Relaxed structures: R-3c GaF3(0001) on R-3c Ga2O3(0001)

2 cells of GaF3(0001) on 2 of Ga2O3(0001), with [11-20] along [1-210]; the film is strained by +3.2% and +3.2% in the plane and −1.7% along its normal. The learned potential PET-MAD placed the film on the substrate, for up to three pairs of terminations. DFT then relaxed up to 6 Å on each side of the interface, with the rest of the substrate held and the rest of the film rigid, and the same atoms of each slab alone.

The interface (54 F, 50 Ga and 48 O atoms), relaxed in r2SCAN+rVV10:
152
Lattice="4.9855 0 0 0 8.6351 0 0 0 51.2" pbc="T T F"
Ga 0 2.878 6.62
Ga 2.492 7.196 6.62
O 1.554 0.06 6.754
O 4.154 1.317 6.755
O 1.766 2.94 6.753
O 4.047 4.377 6.754
O 1.662 5.634 6.755
O 4.259 7.258 6.753
Ga 2.492 1.438 7.643
Ga 4.984 5.756 7.643
Ga 4.985 0 7.997
Ga 2.492 4.318 7.997
O 3.268 0.106 8.993
O 0.952 1.434 8.994
O 3.258 2.776 8.993
O 0.775 4.424 8.993
O 3.445 5.751 8.994
O 0.765 7.094 8.993
Ga 4.985 2.879 9.85
Ga 2.492 7.196 9.85
Ga 2.493 1.44 10.413
Ga 0 5.757 10.413
O 4.229 1.568 11.244
O 1.513 2.878 11.244
O 4.229 4.188 11.244
O 1.736 5.886 11.244
O 4.005 7.196 11.244
O 1.736 8.506 11.244
Ga 0 0 12.068
Ga 2.493 4.318 12.068
Ga 0 2.878 12.656
Ga 2.493 7.196 12.656
O 3.473 0 13.481
O 0.756 1.31 13.481
O 3.249 3.008 13.481
O 0.98 4.318 13.481
O 3.249 5.628 13.481
O 0.756 7.325 13.481
Ga 2.493 1.439 14.305
Ga 0 5.757 14.305
Ga 0 0 14.893
Ga 2.493 4.318 14.893
O 1.736 0.129 15.717
O 4.005 1.439 15.717
O 1.736 2.749 15.717
O 4.229 4.447 15.717
O 1.513 5.757 15.717
O 4.229 7.067 15.717
Ga 0 2.878 16.542
Ga 2.493 7.196 16.542
Ga 2.493 1.439 17.13
Ga 0 5.757 17.13
O 0.767 1.58 17.942
O 3.473 2.883 17.945
O 3.252 8.496 17.936
O 0.755 4.199 17.968
O 3.236 5.878 17.955
O 0.975 7.196 17.953
Ga 0.005 0.023 18.743
Ga 2.49 4.298 18.782
Ga 2.493 7.212 19.344
Ga 4.981 2.864 19.386
O 4.186 1.304 20.127
O 1.716 3.031 20.217
O 4.001 4.34 20.174
O 4.232 7.277 20.167
O 1.52 8.618 20.186
O 1.76 5.647 20.252
Ga 0.007 5.731 20.929
Ga 2.495 1.483 21.204
Ga 4.976 8.626 21.483
Ga 2.463 4.334 21.645
O 3.34 0.133 22.328
O 0.934 1.33 22.352
O 3.282 2.854 22.362
O 0.683 4.41 22.498
O 0.684 7.026 22.482
O 3.364 5.802 22.573
Ga 2.429 7.396 22.974
Ga 4.958 2.657 23.109
Ga 4.928 5.687 23.743
F 1.906 8.251 24.627
F 4.096 1.794 24.683
F 1.249 2.924 24.652
F 4.194 4.372 24.895
F 1.524 5.826 24.858
F 4.009 6.962 24.864
Ga 4.907 2.868 25.963
Ga 2.437 7.113 25.997
F 0.526 1.393 26.994
F 3.358 3.037 27.03
F 0.875 7.369 27.007
F 3.374 8.395 27.005
F 0.866 4.083 27.058
F 3.037 5.705 27.055
Ga 2.419 4.26 28.114
Ga 4.917 8.608 28.085
F 1.469 0.178 29.164
F 3.958 1.19 29.164
F 1.824 2.833 29.191
F 3.961 4.481 29.184
F 1.474 5.5 29.185
F 4.342 7.159 29.167
Ga 2.423 1.397 30.251
Ga 4.916 5.715 30.251
F 0.876 1.593 31.329
F 3.376 2.626 31.33
F 0.518 4.281 31.334
F 3.369 5.91 31.329
F 0.883 6.943 31.33
F 3.011 8.598 31.334
Ga 4.91 2.83 32.405
Ga 2.418 7.148 32.405
F 4.33 1.394 33.492
F 1.458 3.043 33.493
F 3.968 4.07 33.488
F 1.837 5.711 33.492
F 3.951 7.361 33.493
F 1.475 8.387 33.488
Ga 2.423 4.275 34.573
Ga 4.916 8.593 34.573
F 3.369 0.154 35.652
F 0.883 1.187 35.652
F 3.011 2.842 35.656
F 0.876 4.471 35.652
F 3.376 5.504 35.652
F 0.518 7.159 35.656
Ga 2.418 1.391 36.727
Ga 4.91 5.709 36.727
F 3.933 1.613 37.809
F 1.462 2.601 37.843
F 4.329 4.254 37.812
F 1.471 5.967 37.786
F 4.002 6.985 37.802
F 1.86 8.586 37.834
Ga 4.894 2.811 38.917
Ga 2.46 7.13 38.868
F 3.119 5.64 39.84
F 0.477 1.341 39.932
F 0.896 4.077 39.937
F 0.917 7.351 39.946
F 3.315 3.034 40.017
F 3.307 8.351 40.068
Ga 2.435 4.341 41.046
Ga 4.912 8.464 41.032
F 1.817 5.956 41.985
F 4.5 6.881 42.023
F 3.949 4.296 42.142
F 0.075 0.811 42.437
F 1.417 3.709 42.477
Ga 0.285 5.356 42.88
F 0.003 5.577 44.549

The strained slab of R-3c GaF3(0001) alone (54 F and 18 Ga atoms), relaxed in r2SCAN+rVV10:
72
Lattice="4.9855 0 0 0 8.6351 0 0 0 35.84" pbc="T T F"
F 0.334 5.878 6.882
Ga 0.34 6.084 8.579
F 0.34 2.092 8.945
F 1.373 7.718 9.004
F 3.91 7.091 9.221
F 4.452 4.57 9.375
F 1.814 5.442 9.521
Ga 4.906 2.99 10.352
Ga 2.451 7.064 10.386
F 3.314 3.096 11.309
F 3.353 8.399 11.371
F 0.434 1.451 11.453
F 0.9 4.064 11.51
F 0.893 7.326 11.475
F 3.124 5.776 11.599
Ga 2.462 4.29 12.549
Ga 4.908 8.611 12.482
F 1.456 0.198 13.581
F 3.942 1.174 13.583
F 1.871 2.845 13.591
F 4.005 4.441 13.611
F 1.487 5.497 13.623
F 4.346 7.17 13.597
Ga 2.426 1.401 14.673
Ga 4.919 5.719 14.673
F 0.879 1.597 15.752
F 3.379 2.63 15.752
F 0.521 4.285 15.756
F 3.372 5.915 15.752
F 0.886 6.948 15.752
F 3.014 8.603 15.756
Ga 4.913 2.835 16.827
Ga 2.421 7.152 16.827
F 4.333 1.398 17.914
F 1.461 3.047 17.915
F 3.971 4.074 17.91
F 1.84 5.716 17.914
F 3.954 7.365 17.915
F 1.478 8.392 17.91
Ga 2.426 4.28 18.995
Ga 4.919 8.597 18.995
F 3.372 0.158 20.074
F 0.886 1.191 20.074
F 3.014 2.846 20.078
F 0.879 4.476 20.074
F 3.379 5.508 20.074
F 0.521 7.164 20.078
Ga 2.421 1.396 21.149
Ga 4.913 5.713 21.149
F 3.936 1.617 22.231
F 4.332 4.258 22.234
F 1.474 5.971 22.208
F 4.005 6.99 22.224
F 1.465 2.605 22.265
F 1.863 8.59 22.256
Ga 4.897 2.815 23.339
Ga 2.463 7.135 23.29
F 3.122 5.644 24.262
F 0.48 1.345 24.354
F 3.318 3.039 24.439
F 0.899 4.082 24.359
F 0.92 7.356 24.368
F 3.31 8.356 24.49
Ga 2.438 4.345 25.468
Ga 4.915 8.469 25.454
F 1.82 5.96 26.407
F 4.503 6.885 26.445
F 3.952 4.3 26.564
F 0.078 0.815 26.859
F 1.419 3.713 26.899
Ga 0.288 5.361 27.302
F 0.006 5.582 28.971

The interface (54 F, 50 Ga and 48 O atoms), relaxed in r2SCAN+rVV10:
152
Lattice="4.9855 0 0 0 8.6351 0 0 0 51.84" pbc="T T F"
Ga 0 2.878 6.751
Ga 2.492 7.196 6.751
O 1.554 0.06 6.886
O 4.154 1.317 6.887
O 1.766 2.94 6.885
O 4.047 4.377 6.886
O 1.662 5.634 6.887
O 4.259 7.258 6.885
Ga 2.492 1.438 7.775
Ga 4.984 5.756 7.775
Ga 4.985 0 8.129
Ga 2.492 4.318 8.129
O 3.268 0.106 9.125
O 0.952 1.434 9.126
O 3.258 2.776 9.125
O 0.775 4.424 9.125
O 3.445 5.751 9.126
O 0.765 7.094 9.125
Ga 4.985 2.879 9.982
Ga 2.492 7.196 9.982
Ga 2.493 1.44 10.544
Ga 0 5.757 10.544
O 4.229 1.568 11.376
O 1.513 2.878 11.376
O 4.229 4.188 11.376
O 1.736 5.886 11.376
O 4.005 7.196 11.376
O 1.736 8.506 11.376
Ga 0 0 12.2
Ga 2.493 4.318 12.2
Ga 0 2.878 12.788
Ga 2.493 7.196 12.788
O 3.473 0 13.613
O 0.756 1.31 13.613
O 3.249 3.008 13.613
O 0.98 4.318 13.613
O 3.249 5.628 13.613
O 0.756 7.325 13.613
Ga 2.493 1.439 14.437
Ga 0 5.757 14.437
Ga 0 0 15.025
Ga 2.493 4.318 15.025
O 1.736 0.129 15.849
O 4.005 1.439 15.849
O 1.736 2.749 15.849
O 4.229 4.447 15.849
O 1.513 5.757 15.849
O 4.229 7.067 15.849
Ga 0 2.878 16.674
Ga 2.493 7.196 16.674
Ga 2.493 1.439 17.262
Ga 0 5.757 17.262
O 0.754 1.562 18.08
O 3.471 2.882 18.079
O 0.764 4.186 18.081
O 3.244 5.876 18.078
O 0.977 7.201 18.078
O 3.256 8.503 18.074
Ga 2.495 4.313 18.916
Ga 4.983 8.634 18.905
Ga 0.004 2.876 19.478
Ga 2.491 7.189 19.465
O 1.549 0.001 20.324
O 4.21 1.329 20.322
O 1.734 2.975 20.334
O 4.036 4.316 20.331
O 1.717 5.643 20.332
O 4.216 7.289 20.321
Ga 2.499 1.439 21.328
Ga 4.985 5.741 21.326
Ga 2.493 4.302 21.683
Ga 0.004 8.631 21.655
O 0.718 7.126 22.541
O 3.336 0.121 22.559
O 0.945 1.359 22.557
O 3.222 2.812 22.587
O 0.836 4.427 22.585
O 3.428 5.689 22.556
Ga 2.492 7.193 22.666
Ga 0.01 2.858 22.792
F 2.239 7.476 24.846
F 0.094 2.674 24.931
F 3.909 5.205 25.544
Ga 4.613 3.76 26.232
Ga 2.295 7.747 26.523
F 3.243 0.484 27.258
F 0.844 4.772 27.279
F 0.662 8.117 27.259
F 0.303 2.18 27.407
F 3.183 3.604 27.482
F 2.891 6.425 27.592
Ga 4.765 0.748 28.436
Ga 2.246 4.865 28.504
F 1.331 0.834 29.502
F 1.261 6.135 29.531
F 4.212 7.868 29.484
F 3.771 1.865 29.566
F 1.593 3.489 29.585
F 3.774 5.126 29.58
Ga 2.231 2.064 30.638
Ga 4.723 6.4 30.61
F 2.823 0.639 31.699
F 0.688 2.269 31.694
F 3.188 3.302 31.694
F 0.33 4.957 31.699
F 3.181 6.587 31.694
F 0.695 7.619 31.694
Ga 4.722 3.506 32.77
Ga 2.229 7.824 32.77
F 1.287 0.428 33.853
F 4.142 2.07 33.856
F 1.27 3.719 33.858
F 3.78 4.746 33.853
F 1.649 6.387 33.856
F 3.762 8.037 33.858
Ga 4.728 0.634 34.938
Ga 2.235 4.951 34.938
F 3.181 0.83 36.016
F 0.695 1.863 36.017
F 2.823 3.518 36.021
F 0.688 5.147 36.016
F 3.188 6.18 36.017
F 0.33 7.835 36.021
Ga 2.229 2.067 37.092
Ga 4.722 6.385 37.092
F 1.649 0.631 38.178
F 3.762 2.28 38.18
F 1.287 3.307 38.175
F 4.142 4.948 38.178
F 1.27 6.598 38.18
F 3.78 7.624 38.175
Ga 2.24 7.83 39.237
Ga 4.721 3.499 39.261
F 0.687 4.74 40.335
F 2.837 6.396 40.298
F 0.714 8.041 40.297
F 3.155 0.438 40.351
F 0.272 2.044 40.385
F 3.193 3.758 40.35
Ga 4.71 0.531 41.42
Ga 2.216 5.019 41.402
F 1.614 3.491 42.4
F 4.19 7.73 42.411
F 1.284 6.239 42.47
F 1.245 0.807 42.592
F 3.832 1.804 42.589
F 3.657 5.141 42.564
Ga 2.227 2.12 43.406
Ga 4.815 6.145 43.691
F 0.427 4.68 44.458
F 4.252 7.25 44.904
F 2.305 2.187 45.1

The strained slab of R-3c GaF3(0001) alone (54 F and 18 Ga atoms), relaxed in r2SCAN+rVV10:
72
Lattice="4.9855 0 0 0 8.6351 0 0 0 33.6" pbc="T T F"
F 2.243 7.752 6.641
F 4.864 2.448 6.885
F 4.116 5.171 7.304
Ga 4.628 3.677 8.079
Ga 2.275 7.772 8.333
F 0.661 8.078 9.144
F 3.236 0.451 9.168
F 0.808 4.708 9.185
F 3.175 3.619 9.302
F 2.844 6.374 9.33
F 0.343 2.151 9.357
Ga 4.767 0.708 10.319
Ga 2.241 4.857 10.352
F 1.322 0.788 11.409
F 3.767 1.833 11.442
F 3.776 5.139 11.414
F 1.275 6.126 11.396
F 4.199 7.832 11.357
F 1.623 3.481 11.463
Ga 2.231 2.041 12.503
Ga 4.729 6.377 12.476
F 2.825 0.617 13.57
F 0.691 2.247 13.566
F 3.191 3.28 13.566
F 0.333 4.935 13.57
F 3.184 6.564 13.566
F 0.698 7.597 13.566
Ga 4.725 3.484 14.641
Ga 2.232 7.802 14.641
F 1.29 0.406 15.724
F 4.144 2.048 15.728
F 1.272 3.697 15.729
F 3.783 4.723 15.724
F 1.652 6.365 15.728
F 3.765 8.015 15.729
Ga 4.73 0.612 16.809
Ga 2.238 4.929 16.809
F 3.184 0.808 17.888
F 0.698 1.84 17.888
F 2.825 3.496 17.892
F 0.691 5.125 17.888
F 3.191 6.158 17.888
F 0.333 7.813 17.892
Ga 2.232 2.045 18.963
Ga 4.725 6.363 18.963
F 1.652 0.608 20.05
F 1.29 3.284 20.046
F 4.144 4.926 20.05
F 3.783 7.602 20.046
F 3.765 2.258 20.051
F 1.272 6.575 20.051
Ga 4.724 3.477 21.133
Ga 2.243 7.808 21.108
F 3.158 0.416 22.223
F 3.196 3.736 22.222
F 0.69 4.718 22.207
F 2.84 6.374 22.169
F 0.717 8.019 22.169
F 0.275 2.022 22.256
Ga 4.713 0.509 23.291
Ga 2.218 4.996 23.273
F 1.617 3.469 24.271
F 1.287 6.217 24.341
F 4.193 7.708 24.283
F 3.66 5.119 24.435
F 1.248 0.785 24.463
F 3.834 1.781 24.46
Ga 2.23 2.098 25.277
Ga 4.818 6.122 25.563
F 0.43 4.658 26.329
F 4.255 7.228 26.775
F 2.308 2.165 26.971
